Relaxed structures from a DFT study of F at the (10-11)[1-210] symmetric tilt grain boundary in hcp Ru

They can include metastable forms and reference structures, such as a clean host or a free molecule. Learned potentials proposed many of the starting structures, and made any amorphous part.

A bicrystal and its third vector (FRu139), relaxed in r2SCAN:
140
Lattice="6.7603 -4.8633 -0.0044 6.7603 4.8633 0.0055 0.0024 0.0294 28.8615" pbc="T T T"
Ru 6.083 -2.668 -0.005
Ru 8.785 -2.668 -0.003
Ru 4.728 2.196 0
Ru 7.434 2.194 0.004
Ru 7.434 -4.097 1.884
Ru 3.377 0.765 1.886
Ru 6.081 0.765 1.887
Ru 8.787 0.766 1.887
Ru 11.491 0.766 1.886
Ru 4.729 -1.52 2.27
Ru 7.434 -1.522 2.273
Ru 10.139 -1.52 2.27
Ru 6.083 3.342 2.276
Ru 8.785 3.342 2.276
Ru 6.08 -3.01 3.968
Ru 8.787 -3.01 3.969
Ru 4.732 1.855 3.977
Ru 7.434 1.855 3.978
Ru 10.136 1.855 3.977
Ru 0.673 -0.395 4.29
Ru 3.378 -0.391 4.29
Ru 6.083 -0.393 4.293
Ru 8.785 -0.393 4.293
Ru 11.49 -0.391 4.292
Ru 4.729 -1.878 6.01
Ru 7.434 -1.886 6.018
Ru 10.138 -1.878 6.011
Ru 6.079 2.989 6.015
Ru 8.789 2.989 6.014
Ru 6.081 -4.116 6.352
Ru 2.027 0.746 6.358
Ru 4.727 0.74 6.365
Ru 7.434 0.733 6.366
Ru 10.14 0.74 6.364
Ru 6.083 -0.756 8.06
Ru 8.786 -0.755 8.06
Ru 3.361 -0.74 8.081
Ru 11.505 -0.74 8.081
Ru 7.435 4.099 8.062
Ru 4.723 -2.99 8.403
Ru 7.435 -3.003 8.417
Ru 3.383 1.871 8.41
Ru 6.083 1.862 8.412
Ru 8.786 1.861 8.411
Ru 2.022 0.382 10.126
Ru 4.733 0.379 10.131
Ru 7.436 0.37 10.131
Ru 10.134 0.377 10.13
Ru 12.841 0.373 10.113
Ru 8.77 -1.854 10.432
Ru 6.096 -1.848 10.418
Ru 3.368 -1.868 10.451
Ru 4.735 2.989 10.459
Ru 7.435 3.018 10.465
Ru 4.725 -3.367 12.1
Ru 3.379 1.503 12.124
Ru 6.07 1.488 12.153
Ru 8.806 1.487 12.155
Ru 2.03 -0.829 12.545
Ru 4.753 -0.804 12.54
Ru 7.441 -0.752 12.507
Ru 10.118 -0.808 12.546
F 7.206 -3.066 12.611
Ru 6.08 4.017 12.553
Ru 7.435 -4.343 14.322
Ru 3.377 -2.167 14.444
Ru 3.376 0.459 14.395
Ru 6.085 0.455 14.434
Ru 8.788 0.452 14.433
Ru 11.5 0.461 14.392
Ru 4.731 2.697 14.449
Ru 7.44 2.711 14.401
Ru 6.042 -2.113 14.612
Ru 8.835 -2.124 14.592
Ru 2.014 -0.693 16.285
Ru 4.721 -0.717 16.323
Ru 7.438 -0.707 16.343
Ru 10.153 -0.708 16.326
Ru 6.103 4.169 16.295
Ru 4.739 -3.312 16.687
Ru 7.442 -3.308 16.695
Ru 3.378 1.557 16.693
Ru 6.085 1.582 16.714
Ru 8.791 1.58 16.712
Ru 3.386 -1.808 18.398
Ru 6.087 -1.811 18.403
Ru 8.791 -1.81 18.402
Ru 4.732 3.055 18.403
Ru 7.438 3.058 18.401
Ru 2.034 0.435 18.726
Ru 4.738 0.436 18.729
Ru 7.439 0.442 18.732
Ru 10.139 0.437 18.73
Ru 12.843 0.435 18.728
Ru 4.733 -2.94 20.441
Ru 7.439 -2.941 20.442
Ru 3.384 1.924 20.448
Ru 6.089 1.93 20.451
Ru 8.789 1.93 20.451
Ru 3.382 -0.693 20.787
Ru 6.087 -0.691 20.793
Ru 8.79 -0.692 20.792
Ru 11.496 -0.694 20.787
Ru 7.439 4.169 20.791
Ru 6.087 -4.061 22.493
Ru 2.031 0.801 22.499
Ru 4.735 0.799 22.499
Ru 7.439 0.8 22.499
Ru 10.142 0.8 22.499
Ru 4.735 -1.82 22.837
Ru 7.439 -1.82 22.838
Ru 10.143 -1.82 22.839
Ru 6.086 3.044 22.845
Ru 8.791 3.044 22.845
Ru 0.678 -0.333 24.561
Ru 3.383 -0.335 24.561
Ru 6.088 -0.335 24.561
Ru 8.79 -0.335 24.561
Ru 11.494 -0.335 24.562
Ru 6.086 -2.951 24.88
Ru 8.792 -2.951 24.881
Ru 4.735 1.912 24.885
Ru 7.439 1.914 24.885
Ru 10.143 1.912 24.886
Ru 4.734 -1.462 26.58
Ru 7.439 -1.463 26.581
Ru 10.144 -1.462 26.581
Ru 6.086 3.402 26.586
Ru 8.791 3.402 26.585
Ru 7.439 -4.038 26.971
Ru 3.383 0.825 26.975
Ru 6.087 0.825 26.976
Ru 8.791 0.825 26.976
Ru 11.495 0.825 26.974
Ru 2.028 -0.399 28.856
Ru 4.732 -0.397 28.856
Ru 7.436 -0.397 28.858
Ru 10.141 -0.397 28.857
Ru 12.845 -0.399 28.857
Ru 10.142 2.225 28.861

A bicrystal and its third vector (Ru140), relaxed in r2SCAN:
140
Lattice="6.7603 -4.8633 0 6.7603 4.8633 0 0 0 28.8632" pbc="T T T"
Ru 6.084 -2.663 0
Ru 8.788 -2.663 0
Ru 2.028 -0.422 0
Ru 4.732 -0.422 0
Ru 7.436 -0.422 0
Ru 10.14 -0.422 0
Ru 12.844 -0.422 0
Ru 4.732 2.2 0
Ru 7.436 2.2 0
Ru 10.14 2.2 0
Ru 7.436 -4.093 1.887
Ru 3.38 0.77 1.887
Ru 6.084 0.77 1.887
Ru 8.788 0.77 1.887
Ru 11.492 0.77 1.887
Ru 4.732 -1.516 2.276
Ru 7.436 -1.516 2.276
Ru 10.14 -1.516 2.276
Ru 6.084 3.347 2.276
Ru 8.788 3.347 2.276
Ru 6.084 -3.004 3.976
Ru 8.788 -3.004 3.976
Ru 4.732 1.859 3.976
Ru 7.436 1.859 3.976
Ru 10.14 1.859 3.976
Ru 0.676 -0.388 4.296
Ru 3.38 -0.388 4.296
Ru 6.084 -0.388 4.296
Ru 8.788 -0.388 4.296
Ru 11.492 -0.388 4.296
Ru 4.732 -1.873 6.018
Ru 7.436 -1.873 6.018
Ru 10.14 -1.873 6.018
Ru 6.084 2.991 6.018
Ru 8.788 2.991 6.018
Ru 6.084 -4.117 6.363
Ru 2.028 0.747 6.363
Ru 4.732 0.747 6.363
Ru 7.436 0.747 6.363
Ru 10.14 0.747 6.363
Ru 3.38 -0.747 8.069
Ru 6.084 -0.747 8.069
Ru 8.788 -0.747 8.069
Ru 11.492 -0.747 8.069
Ru 7.436 4.117 8.069
Ru 4.732 -2.991 8.413
Ru 7.436 -2.991 8.413
Ru 3.38 1.873 8.413
Ru 6.084 1.873 8.413
Ru 8.788 1.873 8.413
Ru 2.028 0.388 10.136
Ru 4.732 0.388 10.136
Ru 7.436 0.388 10.136
Ru 10.14 0.388 10.136
Ru 12.844 0.388 10.136
Ru 3.38 -1.859 10.455
Ru 6.084 -1.859 10.455
Ru 8.788 -1.859 10.455
Ru 4.732 3.004 10.455
Ru 7.436 3.004 10.455
Ru 4.732 -3.347 12.156
Ru 7.436 -3.347 12.156
Ru 3.38 1.516 12.156
Ru 6.084 1.516 12.156
Ru 8.788 1.516 12.156
Ru 2.028 -0.77 12.545
Ru 4.732 -0.77 12.545
Ru 7.436 -0.77 12.545
Ru 10.14 -0.77 12.545
Ru 6.084 4.093 12.545
Ru 3.38 -2.2 14.432
Ru 6.084 -2.2 14.432
Ru 8.788 -2.2 14.432
Ru 0.676 0.422 14.432
Ru 3.38 0.422 14.432
Ru 6.084 0.422 14.432
Ru 8.788 0.422 14.432
Ru 11.492 0.422 14.432
Ru 4.732 2.663 14.432
Ru 7.436 2.663 14.432
Ru 2.028 -0.77 16.318
Ru 4.732 -0.77 16.318
Ru 7.436 -0.77 16.318
Ru 10.14 -0.77 16.318
Ru 6.084 4.093 16.318
Ru 4.732 -3.347 16.708
Ru 7.436 -3.347 16.708
Ru 3.38 1.516 16.708
Ru 6.084 1.516 16.708
Ru 8.788 1.516 16.708
Ru 3.38 -1.859 18.408
Ru 6.084 -1.859 18.408
Ru 8.788 -1.859 18.408
Ru 4.732 3.004 18.408
Ru 7.436 3.004 18.408
Ru 2.028 0.388 18.727
Ru 4.732 0.388 18.727
Ru 7.436 0.388 18.727
Ru 10.14 0.388 18.727
Ru 12.844 0.388 18.727
Ru 4.732 -2.991 20.45
Ru 7.436 -2.991 20.45
Ru 3.38 1.873 20.45
Ru 6.084 1.873 20.45
Ru 8.788 1.873 20.45
Ru 3.38 -0.747 20.795
Ru 6.084 -0.747 20.795
Ru 8.788 -0.747 20.795
Ru 11.492 -0.747 20.795
Ru 7.436 4.117 20.795
Ru 6.084 -4.117 22.5
Ru 2.028 0.747 22.5
Ru 4.732 0.747 22.5
Ru 7.436 0.747 22.5
Ru 10.14 0.747 22.5
Ru 4.732 -1.873 22.845
Ru 7.436 -1.873 22.845
Ru 10.14 -1.873 22.845
Ru 6.084 2.991 22.845
Ru 8.788 2.991 22.845
Ru 0.676 -0.388 24.567
Ru 3.38 -0.388 24.567
Ru 6.084 -0.388 24.567
Ru 8.788 -0.388 24.567
Ru 11.492 -0.388 24.567
Ru 6.084 -3.004 24.887
Ru 8.788 -3.004 24.887
Ru 4.732 1.859 24.887
Ru 7.436 1.859 24.887
Ru 10.14 1.859 24.887
Ru 4.732 -1.516 26.587
Ru 7.436 -1.516 26.587
Ru 10.14 -1.516 26.587
Ru 6.084 3.347 26.587
Ru 8.788 3.347 26.587
Ru 7.436 -4.093 26.976
Ru 3.38 0.77 26.976
Ru 6.084 0.77 26.976
Ru 8.788 0.77 26.976
Ru 11.492 0.77 26.976

A bicrystal and its third vector (Ru84), relaxed in r2SCAN:
84
Lattice="4.0562 -4.8633 0 4.0562 4.8633 0 0 0 28.8645" pbc="T T T"
Ru 3.38 -2.663 0
Ru 2.028 -0.421 0
Ru 4.732 -0.421 0
Ru 7.436 -0.421 0
Ru 2.028 2.2 0
Ru 4.732 2.2 0
Ru 0.676 0.772 1.888
Ru 3.38 0.772 1.888
Ru 6.084 0.772 1.888
Ru 2.028 -1.514 2.276
Ru 4.732 -1.514 2.276
Ru 3.38 3.349 2.276
Ru 3.38 -3.003 3.976
Ru 2.028 1.86 3.976
Ru 4.732 1.86 3.976
Ru 0.676 -0.388 4.296
Ru 3.38 -0.388 4.296
Ru 6.084 -0.388 4.296
Ru 2.028 -1.873 6.019
Ru 4.732 -1.873 6.019
Ru 3.38 2.991 6.019
Ru 2.028 0.746 6.362
Ru 4.732 0.746 6.362
Ru 7.436 0.746 6.362
Ru 0.676 -0.746 8.07
Ru 3.38 -0.746 8.07
Ru 6.084 -0.746 8.07
Ru 4.732 -2.991 8.413
Ru 3.38 1.873 8.413
Ru 6.084 1.873 8.413
Ru 2.028 0.388 10.136
Ru 4.732 0.388 10.136
Ru 7.436 0.388 10.136
Ru 3.38 -1.86 10.456
Ru 6.084 -1.86 10.456
Ru 4.732 3.003 10.456
Ru 4.732 -3.349 12.157
Ru 3.38 1.514 12.157
Ru 6.084 1.514 12.157
Ru 2.028 -0.772 12.544
Ru 4.732 -0.772 12.544
Ru 7.436 -0.772 12.544
Ru 3.38 -2.2 14.432
Ru 6.084 -2.2 14.432
Ru 0.676 0.421 14.432
Ru 3.38 0.421 14.432
Ru 6.084 0.421 14.432
Ru 4.732 2.663 14.432
Ru 2.028 -0.772 16.32
Ru 4.732 -0.772 16.32
Ru 7.436 -0.772 16.32
Ru 4.732 -3.349 16.708
Ru 3.38 1.514 16.708
Ru 6.084 1.514 16.708
Ru 3.38 -1.86 18.408
Ru 6.084 -1.86 18.408
Ru 4.732 3.003 18.408
Ru 2.028 0.388 18.728
Ru 4.732 0.388 18.728
Ru 7.436 0.388 18.728
Ru 4.732 -2.991 20.451
Ru 3.38 1.873 20.451
Ru 6.084 1.873 20.451
Ru 0.676 -0.746 20.795
Ru 3.38 -0.746 20.795
Ru 6.084 -0.746 20.795
Ru 2.028 0.746 22.502
Ru 4.732 0.746 22.502
Ru 7.436 0.746 22.502
Ru 2.028 -1.873 22.845
Ru 4.732 -1.873 22.845
Ru 3.38 2.991 22.845
Ru 0.676 -0.388 24.568
Ru 3.38 -0.388 24.568
Ru 6.084 -0.388 24.568
Ru 3.38 -3.003 24.888
Ru 2.028 1.86 24.888
Ru 4.732 1.86 24.888
Ru 2.028 -1.514 26.589
Ru 4.732 -1.514 26.589
Ru 3.38 3.349 26.589
Ru 0.676 0.772 26.976
Ru 3.38 0.772 26.976
Ru 6.084 0.772 26.976

A bicrystal and its third vector (Ru28), relaxed in r2SCAN:
{"group": "Cmcm", "cell": {"a": 2.704, "b": 9.727, "c": 28.865}, "sites": [["Ru", "4c", 0, 0.0246, 0.25], ["Ru", "4c", 0, 0.2936, 0.25], ["Ru", "8f", 0, 0.0591, 0.1122], ["Ru", "8f", 0, 0.1733, 0.0296], ["Ru", "8f", 0, 0.21, 0.6012], ["Ru", "8f", 0, 0.3289, 0.6845], ["Ru", "8f", 0, 0.4062, 0.1712], ["Ru", "8f", 0, 0.4424, 0.0414]]}
